Relaxed structures from a DFT study of Mg substituting for Si at the (112)[1-10] symmetric tilt grain boundary in C11b MoSi2

They can include metastable forms and reference structures, such as a clean host or a free molecule. Learned potentials proposed many of the starting structures, and made any amorphous part.

A bicrystal and its third vector (MgMo56Si111), relaxed in r2SCAN:
168
Lattice="9.056 0 0 4.528 9.0347 0 0 0 28.2165" pbc="T T T"
Mo 1.132 0.516 0
Mo 5.66 0.516 0
Mo 5.66 5.034 0
Mo 10.188 5.033 0
Si 3.396 4.015 1.13
Si 7.924 4.015 1.13
Si 7.924 8.532 1.131
Si 12.452 8.532 1.131
Si 5.66 2.733 1.344
Si 10.188 2.733 1.344
Si 5.66 7.251 1.343
Si 10.188 7.251 1.342
Mo 3.395 1.692 2.198
Mo 7.924 1.692 2.198
Mo 3.395 6.21 2.197
Mo 7.924 6.21 2.197
Si 5.66 0.557 2.747
Si 5.66 5.075 2.748
Si 10.188 5.073 2.747
Si 1.132 0.557 2.751
Si 3.395 3.954 3.555
Si 7.923 3.954 3.555
Si 7.923 8.472 3.557
Si 12.452 8.472 3.557
Mo 5.659 2.818 4.085
Mo 10.187 2.817 4.087
Mo 5.659 7.335 4.086
Mo 10.187 7.335 4.086
Si 3.395 1.697 4.744
Si 7.924 1.697 4.744
Si 3.395 6.215 4.743
Si 7.923 6.215 4.743
Si 5.659 0.548 5.412
Si 1.131 0.551 5.427
Si 5.659 5.066 5.413
Si 10.187 5.065 5.41
Mo 3.395 3.947 6.082
Mo 7.923 3.947 6.082
Mo 7.922 8.466 6.082
Mo 12.452 8.466 6.082
Si 5.659 2.825 6.703
Si 10.187 2.826 6.707
Si 5.659 7.346 6.698
Si 10.187 7.344 6.703
Si 3.395 1.677 7.397
Si 7.922 1.677 7.397
Si 3.394 6.201 7.397
Si 7.924 6.201 7.398
Mo 1.131 0.558 8.027
Mo 5.659 0.553 7.999
Mo 5.659 5.073 8.002
Mo 10.187 5.074 7.998
Si 3.394 3.958 8.691
Si 7.923 3.958 8.692
Si 7.918 8.482 8.707
Si 12.455 8.482 8.707
Si 10.186 2.792 9.344
Si 5.659 7.334 9.306
Si 5.659 2.806 9.356
Si 10.187 7.32 9.35
Mo 3.399 1.682 9.999
Mo 7.918 1.682 9.999
Mo 3.397 6.207 9.994
Mo 7.92 6.207 9.994
Si 5.659 0.535 10.539
Si 10.187 5.059 10.538
Si 5.659 5.075 10.558
Si 1.131 0.585 10.746
Si 3.398 3.946 11.352
Si 7.92 3.946 11.352
Si 7.906 8.472 11.372
Si 12.466 8.472 11.371
Mo 10.187 2.878 11.849
Mo 5.659 2.798 11.884
Mo 5.658 7.256 11.862
Mo 10.187 7.317 11.889
Si 3.362 1.726 12.707
Si 7.955 1.726 12.707
Si 3.35 6.248 12.737
Si 7.967 6.248 12.737
Si 5.659 0.492 12.959
Si 5.658 4.977 12.969
Si 10.186 5.006 12.972
Mg 1.131 1.354 14.108
Mo 3.371 3.977 14.108
Mo 7.947 3.976 14.108
Si 5.659 7.874 14.109
Mo 8.06 8.425 14.108
Mo 12.314 8.425 14.108
Si 5.659 4.976 15.248
Si 10.187 5.006 15.245
Si 5.659 0.492 15.257
Si 3.363 1.726 15.509
Si 7.956 1.726 15.51
Si 3.351 6.248 15.479
Si 7.968 6.248 15.479
Mo 5.66 2.798 16.333
Mo 10.188 7.317 16.328
Mo 10.187 2.877 16.367
Mo 5.66 7.255 16.355
Si 7.908 8.472 16.845
Si 12.468 8.472 16.845
Si 3.399 3.945 16.865
Si 7.921 3.945 16.865
Si 1.132 0.584 17.47
Si 5.66 0.535 17.678
Si 5.66 5.074 17.659
Si 10.188 5.058 17.679
Mo 3.401 1.682 18.218
Mo 7.919 1.682 18.218
Mo 3.399 6.206 18.223
Mo 7.921 6.206 18.223
Si 5.66 2.805 18.861
Si 10.188 2.791 18.873
Si 5.66 7.333 18.911
Si 10.188 7.319 18.866
Si 3.396 3.957 19.525
Si 7.925 3.957 19.525
Si 7.919 8.482 19.509
Si 12.457 8.482 19.509
Mo 1.132 0.558 20.189
Mo 5.66 0.553 20.218
Mo 5.66 5.072 20.214
Mo 10.188 5.073 20.219
Si 3.397 1.676 20.819
Si 7.924 1.676 20.819
Si 3.395 6.2 20.819
Si 7.925 6.2 20.819
Si 5.66 2.824 21.514
Si 10.188 2.825 21.509
Si 5.66 7.345 21.519
Si 10.188 7.343 21.513
Mo 3.396 3.947 22.134
Mo 7.924 3.947 22.134
Mo 7.923 8.465 22.134
Mo 12.453 8.465 22.134
Si 5.66 0.548 22.805
Si 1.132 0.551 22.789
Si 5.66 5.065 22.804
Si 10.188 5.065 22.806
Si 3.395 1.697 23.472
Si 7.925 1.697 23.472
Si 3.396 6.214 23.473
Si 7.924 6.214 23.473
Mo 5.66 2.817 24.132
Mo 10.188 2.817 24.129
Mo 5.66 7.335 24.13
Mo 10.188 7.334 24.131
Si 3.396 3.953 24.661
Si 7.924 3.953 24.661
Si 7.923 8.472 24.66
Si 12.453 8.472 24.66
Si 1.132 0.557 25.466
Si 5.66 0.556 25.47
Si 5.66 5.074 25.468
Si 10.188 5.073 25.469
Mo 3.396 1.692 26.018
Mo 7.924 1.692 26.018
Mo 3.396 6.21 26.019
Mo 7.924 6.21 26.019
Si 5.66 2.733 26.872
Si 10.188 2.733 26.872
Si 5.66 7.251 26.874
Si 10.188 7.251 26.874
Si 3.396 4.015 27.086
Si 7.924 4.015 27.086
Si 7.924 8.532 27.085
Si 12.452 8.532 27.085
